Relaxed structures from a DFT study of these cases:
- pseudomorphic Ni on Pd(110)
- Ni (Fm-3m)

They can include metastable forms and reference structures, such as a clean host or a free molecule. Learned potentials proposed many of the starting structures, and made any amorphous part.

Whole layers (NiPd11, net moment 5.5 μB), relaxed in r2SCAN+rVV10 with the first 3 atoms held:
12
Lattice="2.7509 0 0 0 3.8904 0 0 0 35.8" pbc="T T F"
Pd 0 0 2
Pd 1.375 1.945 3.376
Pd 0 0 4.751
Pd 1.375 1.945 6.141
Pd 0 0 7.509
Pd 1.375 1.945 8.89
Pd 0 0 10.274
Pd 1.375 1.945 11.655
Pd 0 0 13.043
Pd 1.375 1.945 14.425
Pd 0 0 15.926
Ni 1.375 1.945 16.866

Whole layers (NiPd11, net moment 2.6 μB), relaxed in PBEsol with the first 3 atoms held:
12
Lattice="2.7403 0 0 0 3.8754 0 0 0 35.6618" pbc="T T F"
Pd 0 0 1.992
Pd 1.37 1.938 3.362
Pd 0 0 4.733
Pd 1.37 1.938 6.111
Pd 0 0 7.477
Pd 1.37 1.938 8.85
Pd 0 0 10.22
Pd 1.37 1.938 11.596
Pd 0 0 12.97
Pd 1.37 1.938 14.326
Pd 0 0 15.83
Ni 1.37 1.938 16.752

Whole layers (NiPd11, net moment 3 μB), relaxed in rev-vdW-DF2 with the first 3 atoms held:
12
Lattice="2.769 0 0 0 3.916 0 0 0 36.0356" pbc="T T F"
Pd 0 0 2.013
Pd 1.385 1.958 3.398
Pd 0 0 4.782
Pd 1.385 1.958 6.176
Pd 0 0 7.556
Pd 1.385 1.958 8.943
Pd 0 0 10.329
Pd 1.385 1.958 11.719
Pd 0 0 13.108
Pd 1.385 1.958 14.48
Pd 0 0 15.998
Ni 1.385 1.958 16.935

Whole layers (NiPd11, net moment 4.5 μB), relaxed in RPBE with the first 3 atoms held:
12
Lattice="2.8144 0 0 0 3.9801 0 0 0 36.6255" pbc="T T F"
Pd 0 0 2.046
Pd 1.407 1.99 3.453
Pd 0 0 4.86
Pd 1.407 1.99 6.28
Pd 0 0 7.68
Pd 1.407 1.99 9.09
Pd 0 0 10.503
Pd 1.407 1.99 11.916
Pd 0 0 13.327
Pd 1.407 1.99 14.733
Pd 0 0 16.277
Ni 1.407 1.99 17.216

Whole layers (Ni2Pd11, net moment 6.3 μB), relaxed in r2SCAN+rVV10 with the first 3 atoms held:
13
Lattice="2.7509 0 0 0 3.8904 0 0 0 35.8" pbc="T T F"
Pd 0 0 2
Pd 1.375 1.945 3.376
Pd 0 0 4.751
Pd 1.375 1.945 6.142
Pd 0 3.89 7.507
Pd 1.375 1.945 8.893
Pd 2.75 0 10.268
Pd 1.375 1.944 11.654
Pd 2.75 3.888 13.037
Pd 1.375 1.951 14.434
Pd 2.751 0.018 15.802
Ni 1.369 1.884 17.147
Ni 2.735 3.774 18.153

Whole layers (Ni2Pd11, net moment 2.5 μB), relaxed in PBEsol with the first 3 atoms held:
13
Lattice="2.7403 0 0 0 3.8754 0 0 0 35.6618" pbc="T T F"
Pd 0 0 1.992
Pd 1.37 1.938 3.362
Pd 0 0 4.733
Pd 1.37 1.938 6.112
Pd 0 0 7.473
Pd 1.37 1.938 8.85
Pd 0 0 10.218
Pd 1.37 1.938 11.59
Pd 0 0 12.965
Pd 1.37 1.938 14.35
Pd 2.74 0 15.686
Ni 1.372 1.938 17.053
Ni 0.003 0 18.02

Whole layers (Ni2Pd11, net moment 2.7 μB), relaxed in rev-vdW-DF2 with the first 3 atoms held:
13
Lattice="2.769 0 0 0 3.916 0 0 0 36.0356" pbc="T T F"
Pd 0 0 2.013
Pd 1.385 1.958 3.398
Pd 0 0 4.782
Pd 1.383 1.958 6.177
Pd 2.767 3.916 7.552
Pd 1.381 1.957 8.943
Pd 2.765 3.915 10.325
Pd 1.379 1.957 11.712
Pd 2.763 3.915 13.102
Pd 1.378 1.957 14.501
Pd 2.763 3.915 15.854
Ni 1.377 1.957 17.232
Ni 2.761 0 18.215

Whole layers (Ni2Pd11, net moment 4.9 μB), relaxed in RPBE with the first 3 atoms held:
13
Lattice="2.8144 0 0 0 3.9801 0 0 0 36.6255" pbc="T T F"
Pd 0 0 2.046
Pd 1.407 1.99 3.453
Pd 0 0 4.86
Pd 1.407 1.99 6.28
Pd 2.814 0 7.675
Pd 1.407 1.99 9.092
Pd 2.814 0 10.497
Pd 1.407 1.99 11.909
Pd 2.814 0 13.324
Pd 1.406 1.99 14.745
Pd 2.813 0 16.129
Ni 1.407 1.99 17.524
Ni 0.001 0 18.522

Whole layers (Ni2Pd11, net moment 6.3 μB), relaxed in r2SCAN+rVV10 with the first 3 atoms held:
13
Lattice="2.7509 0 0 0 3.8904 0 0 0 35.8" pbc="T T F"
Pd 0 0 2
Pd 1.375 1.945 3.376
Pd 0 0 4.751
Pd 1.375 1.945 6.142
Pd 0 0 7.506
Pd 1.375 1.945 8.891
Pd 0 0 10.27
Pd 1.375 1.945 11.643
Pd 0 0 13.039
Pd 1.375 1.945 14.389
Pd 0 0 15.89
Ni 1.375 1.945 16.893
Ni 1.375 0 18.131

Whole layers (Ni2Pd11, net moment 6.2 μB), relaxed in r2SCAN+rVV10 with the first 3 atoms held:
13
Lattice="2.7509 0 0 0 3.8904 0 0 0 35.8" pbc="T T F"
Pd 0 0 2
Pd 1.375 1.945 3.376
Pd 0 0 4.751
Pd 1.375 1.945 6.141
Pd 0 0 7.505
Pd 1.375 1.945 8.891
Pd 0 0 10.264
Pd 1.375 1.945 11.646
Pd 0 0 13.022
Pd 1.375 1.945 14.423
Pd 0 0 15.758
Ni 0 1.945 17.314
Ni 1.375 0 17.891

Whole layers (Ni2Pd11, net moment 6.2 μB), relaxed in r2SCAN+rVV10 with the first 3 atoms held:
13
Lattice="2.7509 0 0 0 3.8904 0 0 0 35.8" pbc="T T F"
Pd 0 0 2
Pd 1.375 1.945 3.376
Pd 0 0 4.751
Pd 1.375 1.945 6.142
Pd 2.75 0 7.506
Pd 1.374 1.945 8.892
Pd 2.749 0 10.266
Pd 1.374 1.945 11.652
Pd 2.75 0 13.032
Pd 1.374 1.945 14.434
Pd 2.75 3.89 15.797
Ni 1.38 1.947 17.137
Ni 0.013 0.004 18.145

Whole layers (Ni3Pd11, net moment 3.9 μB), relaxed in PBEsol with the first 3 atoms held:
14
Lattice="2.7403 0 0 0 3.8754 0 0 0 35.6618" pbc="T T F"
Pd 0 0 1.992
Pd 1.37 1.938 3.362
Pd 0 0 4.733
Pd 1.37 1.938 6.112
Pd 0 0 7.476
Pd 1.37 1.938 8.848
Pd 0 0 10.222
Pd 1.37 1.938 11.589
Pd 2.74 0 12.977
Pd 1.37 1.938 14.322
Pd 2.74 0 15.799
Ni 1.37 1.938 16.794
Ni 1.37 0 18.164
Ni 2.74 1.938 18.686

Whole layers (Ni3Pd11, net moment 4.2 μB), relaxed in rev-vdW-DF2 with the first 3 atoms held:
14
Lattice="2.769 0 0 0 3.916 0 0 0 36.0356" pbc="T T F"
Pd 0 0 2.013
Pd 1.385 1.958 3.398
Pd 0 0 4.782
Pd 1.385 1.958 6.178
Pd 0.001 0 7.554
Pd 1.385 1.958 8.941
Pd 0.001 0 10.33
Pd 1.386 1.958 11.711
Pd 0.002 0 13.113
Pd 1.386 1.958 14.473
Pd 0.002 0 15.964
Ni 1.387 1.958 16.972
Ni 1.387 0 18.356
Ni 0.002 1.958 18.884

Whole layers (Ni3Pd11, net moment 5.9 μB), relaxed in RPBE with the first 3 atoms held:
14
Lattice="2.8144 0 0 0 3.9801 0 0 0 36.6255" pbc="T T F"
Pd 0 0 2.046
Pd 1.407 1.99 3.453
Pd 0 0 4.86
Pd 1.408 1.99 6.281
Pd 0.002 0 7.678
Pd 1.41 1.99 9.089
Pd 0.003 0 10.502
Pd 1.411 1.99 11.905
Pd 0.004 0 13.331
Pd 1.411 1.99 14.715
Pd 0.003 0 16.233
Ni 1.41 1.99 17.255
Ni 1.41 0 18.654
Ni 0.003 1.99 19.187

Whole layers (Ni3Pd11, net moment 7.3 μB), relaxed in r2SCAN+rVV10 with the first 3 atoms held:
14
Lattice="2.7509 0 0 0 3.8904 0 0 0 35.8" pbc="T T F"
Pd 0 0 2
Pd 1.375 1.945 3.376
Pd 0 0 4.751
Pd 1.375 1.945 6.141
Pd 0 0 7.508
Pd 1.375 1.945 8.888
Pd 0 0 10.273
Pd 1.375 1.945 11.648
Pd 0 0 13.043
Pd 1.375 1.945 14.411
Pd 0 0 15.896
Ni 1.375 1.945 16.877
Ni 1.375 0 18.148
Ni 1.375 1.945 19.297

Whole layers (Ni3Pd11, net moment 7.1 μB), relaxed in r2SCAN+rVV10 with the first 3 atoms held:
14
Lattice="2.7509 0 0 0 3.8904 0 0 0 35.8" pbc="T T F"
Pd 0 0 2
Pd 1.375 1.945 3.376
Pd 0 0 4.751
Pd 1.375 1.945 6.142
Pd 0 0 7.506
Pd 1.375 1.945 8.891
Pd 0 0 10.264
Pd 1.375 1.945 11.647
Pd 0 0 13.017
Pd 1.375 1.945 14.429
Pd 0 0 15.735
Ni 0 1.945 17.28
Ni 1.375 0 17.921
Ni 1.375 1.945 19.244

Whole layers (Ni3Pd11, net moment 7 μB), relaxed in r2SCAN+rVV10 with the first 3 atoms held:
14
Lattice="2.7509 0 0 0 3.8904 0 0 0 35.8" pbc="T T F"
Pd 0 0 2
Pd 1.375 1.945 3.376
Pd 0 0 4.751
Pd 1.376 1.945 6.142
Pd 0.002 0 7.508
Pd 1.378 1.945 8.89
Pd 0.003 0 10.272
Pd 1.38 1.945 11.644
Pd 0.006 0 13.041
Pd 1.383 1.945 14.398
Pd 0.01 0 15.881
Ni 1.387 1.945 16.879
Ni 1.389 0 18.244
Ni 0.013 1.945 18.753

Whole layers (Ni3Pd11, net moment 7.2 μB), relaxed in r2SCAN+rVV10 with the first 3 atoms held:
14
Lattice="2.7509 0 0 0 3.8904 0 0 0 35.8" pbc="T T F"
Pd 0 0 2
Pd 1.375 1.945 3.376
Pd 0 0 4.751
Pd 1.375 1.945 6.142
Pd 0 0 7.507
Pd 1.375 1.945 8.892
Pd 0 0 10.269
Pd 1.375 1.945 11.65
Pd 0 0 13.018
Pd 1.375 1.945 14.449
Pd 0 0 15.714
Ni 0 1.945 17.066
Ni 0 0 18.447
Ni 1.375 1.945 18.917

Whole layers (Ni3Pd11, net moment 7.2 μB), relaxed in r2SCAN+rVV10 with the first 3 atoms held:
14
Lattice="2.7509 0 0 0 3.8904 0 0 0 35.8" pbc="T T F"
Pd 0 0 2
Pd 1.375 1.945 3.376
Pd 0 0 4.751
Pd 1.375 1.945 6.141
Pd 0 0 7.505
Pd 1.375 1.945 8.892
Pd 0 0 10.263
Pd 1.375 1.945 11.65
Pd 0 0 13.017
Pd 1.375 1.945 14.448
Pd 0 0 15.722
Ni 0 1.945 17.14
Ni 0 0 18.318
Ni 0 1.945 19.464

Whole layers (NiPd11, net moment 5.6 μB), relaxed in r2SCAN+rVV10 with the first 3 atoms held:
12
Lattice="2.7509 0 0 0 3.8904 0 0 0 35.8" pbc="T T F"
Pd 0 0 2
Pd 1.375 1.945 3.376
Pd 0 0 4.751
Pd 1.375 1.945 6.14
Pd 0 3.89 7.509
Pd 1.375 1.944 8.892
Pd 0 3.887 10.271
Pd 1.375 1.941 11.656
Pd 0 0.005 13.038
Pd 1.375 1.966 14.406
Ni 0 3.792 15.694
Pd 1.375 1.745 16.957

Whole layers (NiPd11, net moment 2.9 μB), relaxed in PBEsol with the first 3 atoms held:
12
Lattice="2.7403 0 0 0 3.8754 0 0 0 35.6618" pbc="T T F"
Pd 0 0 1.992
Pd 1.37 1.938 3.362
Pd 0 0 4.733
Pd 1.37 1.937 6.112
Pd 0 3.874 7.477
Pd 1.37 1.936 8.851
Pd 0 3.873 10.221
Pd 1.37 1.934 11.592
Pd 0 3.872 12.971
Pd 1.37 1.933 14.308
Ni 0 3.871 15.618
Pd 1.37 1.931 16.837

Whole layers (NiPd11, net moment 3.3 μB), relaxed in rev-vdW-DF2 with the first 3 atoms held:
12
Lattice="2.769 0 0 0 3.916 0 0 0 36.0356" pbc="T T F"
Pd 0 0 2.013
Pd 1.385 1.958 3.398
Pd 0 0 4.782
Pd 1.385 1.958 6.177
Pd 0 0 7.556
Pd 1.385 1.958 8.944
Pd 0 0.001 10.33
Pd 1.385 1.959 11.715
Pd 0 0.001 13.108
Pd 1.385 1.959 14.462
Ni 0.002 0.002 15.781
Pd 1.387 1.961 17.022

Whole layers (NiPd11, net moment 4.6 μB), relaxed in RPBE with the first 3 atoms held:
12
Lattice="2.8144 0 0 0 3.9801 0 0 0 36.6255" pbc="T T F"
Pd 0 0 2.046
Pd 1.407 1.99 3.453
Pd 0 0 4.86
Pd 1.407 1.991 6.281
Pd 0 0.001 7.681
Pd 1.407 1.991 9.092
Pd 0 0.002 10.503
Pd 1.407 1.992 11.911
Pd 0 0.003 13.325
Pd 1.407 1.993 14.71
Ni 0 0.005 16.035
Pd 1.407 1.996 17.311
